Relaxed structures from a DFT study of these cases:
- N on O's site near the interface of amorphous HfO2 on amorphous InGaZn4O7
- N on O's site with added H near the interface of amorphous HfO2 on amorphous InGaZn4O7

They can include metastable forms and reference structures, such as a clean host or a free molecule. Learned potentials proposed many of the starting structures, and made any amorphous part.

A periodic cell (Ga11Hf40In11NO156Zn44, charge +1), relaxed in r2SCAN:
263
Lattice="11 0 0 0 11 0 0 0 26.5684" pbc="T T T"
O 4.399 8.606 0.13
O 2.967 6.461 0.647
O 10.971 7.092 0.557
In 1.496 2.477 0.862
O 6.805 8.952 0.876
O 9.741 9.468 0.885
Zn 0.19 10.75 1.05
Zn 7.356 7.085 1.088
O 6.195 5.528 1.308
Zn 5.912 1.772 1.415
Zn 2.849 8.347 1.39
O 1.327 4.449 1.488
In 8.011 10.501 1.549
O 5.171 10.957 1.532
O 1.851 9.919 1.61
Zn 4.428 5.968 1.919
O 10.887 1.538 2.027
Zn 3.341 0.013 2.199
Zn 10.2 7.898 2.179
O 7.81 1.413 2.309
Zn 5.565 9.129 2.44
O 2.641 1.815 2.503
O 5.419 3.226 2.577
O 8.918 4.085 2.673
Zn 6.948 4.347 2.676
Ga 9.322 2.32 2.751
O 8.453 7.201 2.77
O 4.278 7.784 2.819
Zn 1.5 5.134 3.242
O 3.483 5.4 3.609
O 7.07 9.91 3.561
Zn 1.003 1.779 3.75
In 3.755 3.178 3.73
O 0.134 6.447 3.697
O 10.277 9.098 3.95
In 9.083 5.647 4.119
O 4.011 10.51 4.056
Zn 8.196 8.575 4.347
Zn 5.817 0.174 4.386
O 9.967 1.816 4.489
O 1.738 3.473 4.458
Ga 3.739 7.062 4.489
O 7.109 4.876 4.613
O 2.236 8.252 4.68
Zn 10.12 10.881 4.675
Ga 0.423 7.889 4.813
O 5.07 2.017 5.002
O 1.271 0.202 5.106
Ga 2.754 9.968 5.202
Zn 6.398 3.333 5.417
O 8.341 7.168 5.664
O 5.074 7.356 5.71
Zn 0.993 4.534 5.934
O 10.038 4.845 5.886
Zn 9.542 2.949 6.088
Zn 6.553 6.119 6.094
O 8.894 10.482 6.121
O 2.302 5.909 6.347
O 5.997 10.816 6.406
O 0.141 7.884 6.643
Ga 1.167 1.104 6.739
O 7.737 2.412 6.744
Zn 4.733 1.346 6.761
O 5.354 4.439 6.834
Zn 5.375 8.954 6.762
Ga 7.645 0.506 6.986
O 0.375 2.731 6.978
O 3.288 9.424 6.955
Zn 3.635 5 7.336
In 9.486 6.493 7.325
Zn 9.989 9.468 7.339
O 2.911 1.13 7.369
Zn 2.069 7.595 7.412
O 7.597 5.548 7.937
N 0.313 10.834 7.97
In 6.603 3.668 8.399
O 6.312 8.34 8.38
O 5.244 2.038 8.512
Ga 2.876 10.585 8.473
O 1.182 9.734 8.628
Zn 0.611 3.803 8.694
O 10.649 5.474 8.729
O 7.731 0.29 8.795
O 9.347 8.349 8.809
O 2.583 4.148 8.862
O 3.226 7.178 8.985
Zn 3.377 2.433 9.288
Zn 4.63 8.379 9.53
Ga 0.308 0.92 9.571
In 6.756 6.49 9.609
O 4.258 10.3 9.663
Zn 5.746 0.716 9.814
O 10.633 2.573 9.84
O 2.14 0.914 9.898
In 7.631 9.384 9.855
O 5.297 4.969 9.96
Zn 8.348 1.418 10.425
O 7.378 3.179 10.388
In 3.229 5.599 10.393
Ga 10.296 5.929 10.449
In 10.82 8.999 10.388
O 10.115 10.955 10.54
O 8.444 6.141 10.874
O 0.577 7.169 10.918
O 6.06 8.019 10.894
O 4.209 2.119 11.067
O 6.954 0.05 11.165
Zn 5.604 3.489 11.364
O 8.898 8.902 11.536
In 3.313 0.014 11.584
Zn 8.43 4.296 11.662
O 10.437 4.59 11.726
Zn 10.766 2.662 11.817
O 1.568 9.789 11.835
O 2.297 4.611 12.017
O 3.721 6.909 12.104
Zn 2.064 7.964 12.129
O 9.063 1.686 12.336
Zn 9.299 10.689 12.325
Zn 2.788 2.704 12.384
Zn 8.289 7.391 12.564
Ga 5.156 7.981 12.635
O 4.723 9.781 12.588
O 1.052 1.834 12.951
Zn 6.365 10.835 13.004
Zn 0.557 5.456 13.099
O 5.145 4.07 13.161
O 6.553 7.047 13.44
O 3.704 0.971 13.474
O 8.172 4.152 13.575
Zn 3.484 5.181 13.564
O 1.375 7.139 13.727
Zn 1.014 10.899 13.692
O 6.537 1.664 13.829
Ga 8.265 2.327 13.924
O 9.562 6.673 13.871
O 10.202 9.996 13.882
Zn 6.468 5.114 14.021
Zn 10.737 8.144 14.337
O 7.181 9.616 14.296
O 2.953 3.258 14.366
O 10.926 4.271 14.627
Zn 4.069 10.295 14.628
Hf 4.798 2.278 14.693
O 4.529 8.239 14.697
O 2.167 9.738 14.831
Hf 1.153 2.715 14.984
O 9.33 1.542 15.205
Hf 9.278 5.276 15.347
O 3.105 5.787 15.406
Hf 2.573 7.738 15.389
Hf 8.756 10.34 15.405
Hf 6.525 7.87 15.546
O 1 0.878 15.595
O 7.274 5.92 15.636
O 4.75 0.717 16.023
O 5.108 3.808 16.028
O 0.651 7.918 16.136
O 8.483 8.357 16.125
O 8.192 3.763 16.217
O 7.534 0.481 16.551
O 10.28 9.996 16.63
O 1.849 3.339 16.799
Hf 1.331 10.298 16.869
O 5.364 6.59 17.007
O 5.874 9.126 17.013
Hf 3.388 4.681 17.107
O 9.812 6.027 17.125
O 2.917 8.805 17.141
Hf 8.733 2.085 17.241
Hf 6.604 4.733 17.386
Hf 10.135 8.025 17.487
Hf 5.838 0.095 17.67
O 1.952 0.72 18.081
O 10.246 3.523 18.066
Hf 4.459 7.942 18.186
O 10.159 1.033 18.297
O 7.243 2.891 18.338
O 2.961 6.26 18.308
Hf 0.908 2.324 18.515
O 4.878 4.292 18.49
O 0.393 9.37 18.637
O 7.681 5.838 18.744
O 8.771 8.676 18.921
O 7.489 0.308 19.01
O 4.714 9.9 18.964
O 5.088 1.508 19.206
O 2.303 3.821 19.218
Hf 9.566 5.125 19.189
O 0.247 6.816 19.288
Hf 9.346 10.62 19.573
O 5.622 7.43 19.823
Hf 4.18 3.246 20.079
Hf 1.824 5.682 20.085
Hf 7.199 2.002 20.327
Hf 7.655 7.69 20.283
O 8.643 3.647 20.389
Hf 1.077 8.799 20.396
O 0.621 2.01 20.515
O 2.738 7.577 20.617
O 2.389 10.335 20.569
Hf 4.351 10.986 20.56
O 10.937 4.676 20.747
O 8.975 1.13 20.854
O 8.97 6.408 20.939
O 5.886 3.428 21.108
O 10.864 10.353 21.05
O 3.326 1.689 21.177
O 3.564 5.01 21.188
O 8.334 9.522 21.286
O 6.155 0.525 21.435
Hf 10.004 2.748 21.574
Hf 4.683 7.372 21.664
Hf 1.577 0.742 21.839
O 4.704 9.442 21.881
O 10.943 7.98 22.061
O 6.704 7.975 22.152
O 1.397 5.937 22.312
Hf 10.205 5.894 22.471
O 5.729 5.881 22.65
O 7.84 2.529 22.669
Hf 6.587 10.029 22.703
Hf 9.878 9.863 22.847
O 10.836 1.149 22.956
O 1.72 3.242 22.957
Hf 6.53 4.067 22.974
O 1.624 9.714 22.987
Hf 2.943 4.67 23.134
O 10.291 3.938 23.216
O 8.263 5.477 23.432
O 3.559 7.288 23.357
Hf 1.527 7.703 23.462
O 4.613 3.477 23.635
O 8.273 10.875 23.564
O 2.379 0.988 23.773
O 8.832 8.256 23.784
Hf 7.106 7.069 24.089
O 5.711 0.588 24.237
Hf 0.524 2.469 24.499
O 10.957 6.707 24.479
O 6.039 8.88 24.496
Hf 7.752 1.504 24.644
O 10.778 9.659 24.735
Hf 4.057 1.878 24.854
Zn 9.126 4.144 24.907
O 2.459 5.67 24.856
O 7.175 3.57 24.972
Hf 1.837 10.427 24.972
O 9.536 2.085 25.118
O 5.6 6.107 25.259
O 2.147 8.414 25.286
Hf 3.916 7.157 25.452
O 2.381 2.905 25.592
Hf 9.858 8.075 25.638
O 3.649 0.016 25.776
O 10.968 4.1 25.754
O 8.203 6.967 25.901
Hf 5.552 10.18 26.043
O 0.824 0.855 26.056
O 7.267 0.396 26.317
Zn 5.905 4.385 26.259
O 5.095 2.596 26.388
Hf 1.102 5.61 26.412

A periodic cell (Ga11Hf40In11NO156Zn44, charge +2, net moment 1 μB), relaxed in r2SCAN:
263
Lattice="11 0 0 0 11 0 0 0 26.5684" pbc="T T T"
O 4.356 8.571 0.216
O 10.93 7.129 0.606
In 1.455 2.492 0.829
O 2.834 6.463 0.837
O 9.689 9.526 0.848
O 6.776 8.925 0.929
Zn 0.173 10.759 1.019
Zn 7.39 7.072 1.121
O 6.227 5.522 1.336
Zn 5.882 1.771 1.409
O 1.122 4.434 1.438
Zn 2.832 8.39 1.501
In 7.952 10.51 1.582
O 5.152 10.946 1.572
O 1.825 9.969 1.686
O 10.853 1.535 1.989
Zn 4.514 6.013 1.992
Zn 10.143 8.051 2.141
Zn 3.329 0.071 2.229
O 7.779 1.402 2.398
O 2.598 1.915 2.53
O 5.394 3.246 2.55
Zn 5.531 9.087 2.499
O 8.925 4.064 2.688
Zn 6.957 4.316 2.705
Zn 1.746 5.626 2.704
Ga 9.313 2.3 2.786
O 8.535 7.17 2.802
O 4.248 7.74 2.94
O 3.451 5.324 3.62
O 7.073 9.857 3.583
Zn 0.985 1.716 3.654
In 3.798 3.162 3.802
O 0.361 6.26 3.929
O 10.323 9.076 3.942
In 9.159 5.595 4.135
O 4.015 10.618 4.076
Zn 5.866 0.196 4.359
Zn 8.221 8.548 4.374
O 10.066 1.829 4.499
O 7.167 4.889 4.626
O 2.247 8.341 4.643
Ga 3.682 6.991 4.669
Ga 0.471 7.902 4.81
Zn 10.262 10.873 4.79
O 5.189 2.039 4.997
O 1.935 3.121 5.032
O 1.293 0.246 5.161
Ga 2.774 10.026 5.216
Zn 6.497 3.351 5.469
Zn 1.111 4.951 5.504
O 8.452 7.123 5.666
O 5.162 7.376 5.706
O 10.191 4.75 5.913
Zn 6.601 6.119 6.113
O 8.945 10.426 6.119
Zn 9.668 2.874 6.189
O 2.562 6.1 6.157
Ga 1.593 1.765 6.281
O 6.064 10.814 6.379
O 0.192 7.784 6.636
O 7.811 2.396 6.749
Zn 5.441 8.97 6.742
Zn 4.871 1.371 6.761
O 5.387 4.467 6.854
Ga 7.711 0.493 6.966
O 3.318 9.461 6.954
O 3.017 1.181 7.251
In 9.539 6.409 7.344
Zn 9.947 9.299 7.301
O 0.229 2.282 7.361
Zn 2.112 7.694 7.418
Zn 3.732 5.223 7.456
O 7.646 5.532 7.951
N 0.397 10.42 8.035
In 6.618 3.683 8.43
O 6.361 8.342 8.36
Ga 2.894 10.675 8.412
O 5.282 2.043 8.532
O 1.297 9.536 8.646
Zn 0.622 3.807 8.69
O 7.752 0.282 8.771
O 2.594 4.183 8.813
O 10.717 5.481 8.757
O 3.382 7.033 8.835
O 9.354 8.274 8.838
Ga 0.29 1.021 9.226
Zn 3.405 2.476 9.251
Zn 4.661 8.382 9.476
In 6.804 6.499 9.617
O 4.259 10.305 9.622
O 2.119 0.931 9.711
Zn 5.795 0.684 9.784
In 7.669 9.388 9.843
O 10.614 2.593 9.867
O 5.336 4.965 9.97
O 10.159 10.998 10.346
Zn 8.422 1.44 10.372
O 7.402 3.178 10.402
In 3.265 5.589 10.416
In 10.834 9.03 10.438
Ga 10.34 5.95 10.471
O 8.485 6.159 10.89
O 0.627 7.199 10.901
O 6.09 8.043 10.867
O 4.163 2.13 11.046
O 6.997 0.062 11.145
Zn 5.62 3.457 11.374
In 3.319 0.043 11.536
O 8.938 8.948 11.54
Zn 8.477 4.3 11.658
O 10.48 4.603 11.738
Zn 10.822 2.648 11.79
O 1.578 9.832 11.817
O 2.332 4.625 12.041
O 3.731 6.969 12.028
Zn 2.083 8.004 12.132
O 9.099 1.694 12.314
Zn 9.367 10.748 12.253
Zn 2.794 2.71 12.409
Zn 8.312 7.42 12.568
Ga 5.172 8.005 12.602
O 4.728 9.802 12.557
O 1.063 1.85 12.98
Zn 6.38 10.842 12.975
Zn 0.554 5.48 13.13
O 5.152 4.069 13.159
O 6.561 7.059 13.413
O 3.716 0.987 13.45
O 8.192 4.159 13.571
Zn 3.49 5.155 13.607
O 1.388 7.167 13.718
Zn 1.023 10.931 13.711
O 6.549 1.669 13.808
O 10.21 10.024 13.846
Ga 8.278 2.332 13.893
O 9.577 6.692 13.876
Zn 6.488 5.126 13.992
Zn 10.747 8.176 14.331
O 7.17 9.617 14.281
O 2.965 3.256 14.394
Zn 4.072 10.304 14.596
Hf 4.812 2.273 14.698
O 10.933 4.296 14.657
O 4.525 8.244 14.672
O 2.168 9.76 14.841
Hf 1.157 2.736 15.008
O 9.318 1.548 15.192
Hf 9.277 5.296 15.361
O 3.095 5.799 15.42
Hf 2.571 7.754 15.388
Hf 8.75 10.357 15.372
Hf 6.516 7.876 15.527
O 0.993 0.901 15.621
O 7.266 5.928 15.625
O 4.758 0.708 16.012
O 5.107 3.806 16.032
O 0.645 7.922 16.133
O 8.476 8.369 16.108
O 8.197 3.782 16.227
O 7.537 0.471 16.554
O 10.275 10.007 16.593
O 1.851 3.357 16.825
Hf 1.324 10.305 16.878
O 5.344 6.568 17.007
O 5.869 9.11 17.007
Hf 3.391 4.696 17.127
Hf 8.732 2.087 17.226
O 9.806 6.042 17.151
O 2.909 8.794 17.153
Hf 6.591 4.719 17.381
Hf 10.104 8.051 17.461
Hf 5.837 0.079 17.668
O 1.948 0.721 18.095
O 10.239 3.522 18.071
Hf 4.459 7.927 18.188
O 10.138 1.029 18.3
O 7.227 2.857 18.324
O 2.965 6.256 18.359
Hf 0.9 2.323 18.522
O 4.87 4.268 18.503
O 0.344 9.391 18.628
O 7.658 5.816 18.751
O 8.75 8.653 18.927
O 7.465 0.267 19.019
O 4.718 9.879 18.964
O 5.079 1.488 19.219
Hf 9.538 5.112 19.196
O 2.289 3.807 19.256
O 0.278 6.851 19.355
Hf 9.335 10.604 19.563
O 5.592 7.41 19.854
Hf 4.162 3.223 20.091
Hf 1.818 5.665 20.126
Hf 7.172 1.968 20.315
Hf 7.629 7.68 20.3
O 8.621 3.618 20.38
Hf 1.033 8.749 20.379
O 0.599 1.986 20.519
O 2.366 10.296 20.544
Hf 4.327 10.953 20.558
O 2.697 7.552 20.712
O 10.914 4.673 20.754
O 8.947 1.096 20.861
O 8.945 6.39 20.946
O 5.874 3.403 21.114
O 10.843 10.315 21.053
O 3.302 1.655 21.174
O 3.56 4.999 21.226
O 8.309 9.495 21.297
O 6.129 0.498 21.445
Hf 9.977 2.717 21.565
Hf 4.654 7.346 21.697
Hf 1.559 0.696 21.819
O 4.666 9.417 21.904
O 10.914 7.959 22.089
O 6.674 7.957 22.183
O 1.37 5.906 22.373
Hf 10.185 5.869 22.47
O 7.827 2.502 22.689
O 5.71 5.86 22.706
Hf 6.538 10.014 22.729
Hf 9.828 9.844 22.833
O 10.82 1.116 22.947
O 1.716 3.246 22.974
Hf 6.513 4.036 22.975
O 1.656 9.691 22.981
O 10.267 3.904 23.201
Hf 2.944 4.664 23.175
O 3.542 7.228 23.42
O 8.249 5.461 23.451
Hf 1.519 7.707 23.454
O 4.601 3.444 23.64
O 8.236 10.844 23.589
O 2.361 0.97 23.763
O 8.803 8.234 23.801
Hf 7.067 7.043 24.115
O 5.683 0.551 24.252
Hf 0.504 2.438 24.469
O 10.958 6.691 24.534
O 6.005 8.854 24.54
Hf 7.725 1.483 24.656
O 10.777 9.634 24.706
Hf 4.038 1.849 24.85
Zn 9.083 4.106 24.882
O 7.14 3.549 24.984
O 2.48 5.605 24.966
Hf 1.825 10.409 24.958
O 9.513 2.047 25.114
O 5.553 6.106 25.32
O 2.126 8.391 25.301
Hf 3.855 7.124 25.53
O 2.357 2.87 25.58
Hf 9.824 8.086 25.633
O 10.917 4.078 25.71
O 3.627 10.983 25.79
O 8.184 6.96 25.919
O 0.81 0.835 26.041
Hf 5.519 10.146 26.079
Zn 5.876 4.372 26.278
Hf 0.976 5.623 26.337
O 7.208 0.403 26.358
O 5.056 2.586 26.391

A periodic cell (Ga11Hf40In11NO156Zn44, net moment 1 μB), relaxed in r2SCAN:
263
Lattice="11 0 0 0 11 0 0 0 26.5684" pbc="T T T"
O 4.387 8.606 0.141
O 10.947 7.107 0.561
O 2.951 6.465 0.662
In 1.465 2.509 0.847
O 6.771 8.958 0.915
O 9.716 9.486 0.883
Zn 7.342 7.1 1.121
Zn 0.154 10.777 1.057
O 6.177 5.539 1.322
Zn 5.904 1.786 1.428
Zn 2.857 8.356 1.449
O 1.285 4.471 1.48
O 1.863 9.957 1.482
O 5.172 10.972 1.52
In 7.986 10.5 1.589
O 10.858 1.566 2.028
Zn 4.426 6.008 1.968
Zn 3.328 0.054 2.146
Zn 10.167 7.921 2.187
O 7.799 1.432 2.316
O 2.633 1.856 2.469
Zn 5.532 9.135 2.507
O 5.405 3.231 2.585
O 8.902 4.114 2.69
Zn 6.928 4.357 2.701
Ga 9.3 2.348 2.782
O 8.425 7.252 2.791
O 4.236 7.791 2.876
Zn 1.47 5.168 3.224
O 3.454 5.411 3.612
O 7.044 9.946 3.577
Zn 0.994 1.835 3.711
In 3.737 3.208 3.736
O 0.115 6.499 3.658
O 10.268 9.166 3.924
O 4.009 10.558 3.995
In 9.044 5.708 4.126
Zn 5.798 0.236 4.376
O 1.72 3.52 4.444
O 9.962 1.863 4.52
Zn 8.211 8.7 4.475
O 7.089 4.88 4.629
Ga 3.626 7.038 4.6
O 2.194 8.343 4.587
Zn 10.158 10.93 4.732
Ga 0.407 7.942 4.778
O 5.033 2.056 5.03
O 1.308 0.304 5.054
Ga 2.753 10.026 5.156
Zn 6.366 3.361 5.476
O 8.278 7.193 5.68
O 5.048 7.375 5.718
Zn 1.049 4.675 5.923
O 10.05 4.946 5.865
Zn 9.561 3.056 6.097
Zn 6.528 6.141 6.1
O 8.848 10.376 6.067
O 2.374 6.087 6.269
O 5.997 10.841 6.385
Ga 1.193 1.317 6.641
O 0.084 7.911 6.584
O 7.767 2.414 6.733
Zn 5.364 8.98 6.746
Zn 4.686 1.312 6.769
Ga 7.674 0.496 6.936
O 0.457 2.967 6.926
O 5.346 4.501 6.881
O 3.303 9.497 6.883
In 9.467 6.549 7.332
O 2.871 1.144 7.403
Zn 10.144 9.532 7.356
Zn 3.705 5.304 7.478
Zn 1.99 7.687 7.536
N 0.1 0.198 7.719
O 7.627 5.522 7.973
In 6.587 3.656 8.418
O 6.346 8.34 8.35
O 5.242 2.019 8.507
Ga 2.711 10.487 8.469
Zn 0.645 3.867 8.717
O 10.684 5.548 8.736
O 7.722 0.267 8.752
O 3.468 6.923 8.845
O 9.385 8.367 8.765
O 1.446 9.157 8.811
O 2.608 4.155 8.885
Zn 3.331 2.375 9.22
Ga 0.253 0.919 9.468
Zn 4.641 8.356 9.458
Zn 5.762 0.566 9.646
In 6.749 6.464 9.612
O 4.221 10.257 9.601
O 10.679 2.594 9.829
In 7.7 9.345 9.814
O 2.07 0.797 9.85
O 5.346 4.906 10.024
In 10.935 8.961 10.312
Zn 8.296 1.359 10.436
O 7.378 3.124 10.406
In 3.287 5.524 10.446
Ga 10.293 5.92 10.469
O 10.12 10.902 10.459
O 8.439 6.12 10.884
O 6.058 8.001 10.863
O 4.097 2.109 11.046
O 0.558 7.126 11.039
O 6.92 10.997 11.106
Zn 5.587 3.374 11.368
O 8.937 8.868 11.51
In 3.335 10.992 11.537
Zn 8.424 4.268 11.645
O 10.427 4.56 11.731
Zn 10.767 2.629 11.789
O 1.592 9.797 11.919
O 2.292 4.6 12.074
O 3.715 6.903 12.088
Zn 2.064 7.958 12.172
O 9.077 1.615 12.316
Zn 9.399 10.63 12.28
Zn 2.75 2.673 12.395
Zn 8.304 7.384 12.554
Ga 5.169 7.955 12.586
O 4.723 9.749 12.587
O 1.026 1.823 12.973
Zn 6.385 10.791 12.957
Zn 0.568 5.445 13.082
O 5.144 4.021 13.168
O 6.552 7.028 13.423
O 3.713 0.944 13.462
O 8.178 4.112 13.567
Zn 3.484 5.125 13.614
Zn 1.049 10.865 13.688
O 6.54 1.623 13.798
O 1.39 7.117 13.773
Ga 8.27 2.283 13.889
O 9.555 6.661 13.883
O 10.214 9.971 13.893
Zn 6.479 5.091 13.986
Zn 10.747 8.12 14.34
O 7.172 9.591 14.289
O 2.949 3.213 14.392
O 10.931 4.265 14.637
Zn 4.079 10.267 14.605
Hf 4.802 2.242 14.685
O 4.523 8.21 14.715
O 2.185 9.723 14.877
Hf 1.136 2.69 14.989
O 9.323 1.528 15.197
Hf 9.278 5.256 15.344
O 3.109 5.758 15.436
Hf 2.583 7.716 15.42
Hf 8.749 10.323 15.388
Hf 6.513 7.846 15.536
O 0.987 0.853 15.603
O 7.263 5.894 15.618
O 4.759 0.69 16.023
O 5.101 3.77 16.041
O 8.472 8.343 16.122
O 8.193 3.752 16.23
O 0.65 7.935 16.159
O 7.531 0.464 16.547
O 10.255 9.993 16.639
O 1.836 3.311 16.812
Hf 1.316 10.273 16.87
O 5.375 6.569 17.018
O 5.874 9.103 17.015
Hf 3.385 4.637 17.125
O 9.815 6.018 17.123
Hf 8.729 2.065 17.236
O 2.908 8.774 17.185
Hf 6.6 4.712 17.381
Hf 10.109 8.02 17.48
Hf 5.841 0.071 17.67
O 1.946 0.692 18.089
O 10.248 3.509 18.069
Hf 4.468 7.92 18.197
O 10.155 1.024 18.303
O 7.24 2.862 18.338
O 2.968 6.228 18.322
Hf 0.906 2.299 18.52
O 4.883 4.267 18.504
O 7.683 5.808 18.743
O 0.35 9.371 18.652
O 8.754 8.657 18.926
O 7.492 0.286 19.01
O 4.726 9.876 18.975
O 5.085 1.486 19.213
O 2.31 3.796 19.225
Hf 9.566 5.106 19.189
O 0.262 6.815 19.308
Hf 9.353 10.599 19.575
O 5.628 7.41 19.838
Hf 4.182 3.224 20.093
Hf 1.831 5.664 20.092
Hf 7.202 1.982 20.326
Hf 7.655 7.68 20.302
O 8.645 3.629 20.387
Hf 1.068 8.771 20.391
O 0.625 1.988 20.522
O 2.742 7.559 20.626
O 2.389 10.307 20.579
Hf 4.35 10.964 20.566
O 10.94 4.66 20.746
O 8.978 1.113 20.854
O 8.97 6.391 20.945
O 5.89 3.409 21.115
O 10.869 10.336 21.06
O 3.328 1.664 21.192
O 3.565 4.99 21.2
O 8.341 9.507 21.292
O 6.157 0.509 21.437
Hf 10.007 2.734 21.575
Hf 4.682 7.362 21.677
Hf 1.577 0.715 21.852
O 4.703 9.431 21.895
O 10.946 7.971 22.068
O 6.702 7.97 22.168
O 1.397 5.926 22.321
Hf 10.208 5.885 22.479
O 7.846 2.523 22.675
O 5.736 5.87 22.653
Hf 6.587 10.024 22.72
Hf 9.881 9.857 22.858
O 10.831 1.14 22.955
O 1.722 3.232 22.952
Hf 6.534 4.055 22.981
O 1.619 9.71 23.017
Hf 2.942 4.66 23.148
O 10.293 3.93 23.212
O 8.269 5.474 23.449
O 3.562 7.28 23.371
Hf 1.531 7.696 23.47
O 4.615 3.467 23.634
O 8.276 10.875 23.565
O 2.36 0.979 23.794
O 8.83 8.254 23.79
Hf 7.102 7.064 24.105
O 5.718 0.583 24.24
Hf 0.53 2.458 24.495
O 10.951 6.71 24.487
O 6.048 8.877 24.511
Hf 7.751 1.496 24.659
O 10.767 9.669 24.752
Hf 4.057 1.872 24.86
Zn 9.13 4.133 24.908
O 2.451 5.667 24.863
O 7.174 3.566 24.981
Hf 1.833 10.419 25.016
O 9.537 2.086 25.116
O 5.591 6.101 25.264
O 2.135 8.398 25.294
Hf 3.905 7.152 25.478
O 2.39 2.907 25.585
O 10.978 4.098 25.748
Hf 9.843 8.088 25.652
O 3.657 0.015 25.776
O 8.182 6.989 25.92
O 0.81 0.874 26.058
Hf 5.556 10.173 26.068
O 7.284 0.378 26.322
Zn 5.903 4.39 26.276
O 5.101 2.595 26.386
Hf 1.086 5.636 26.41
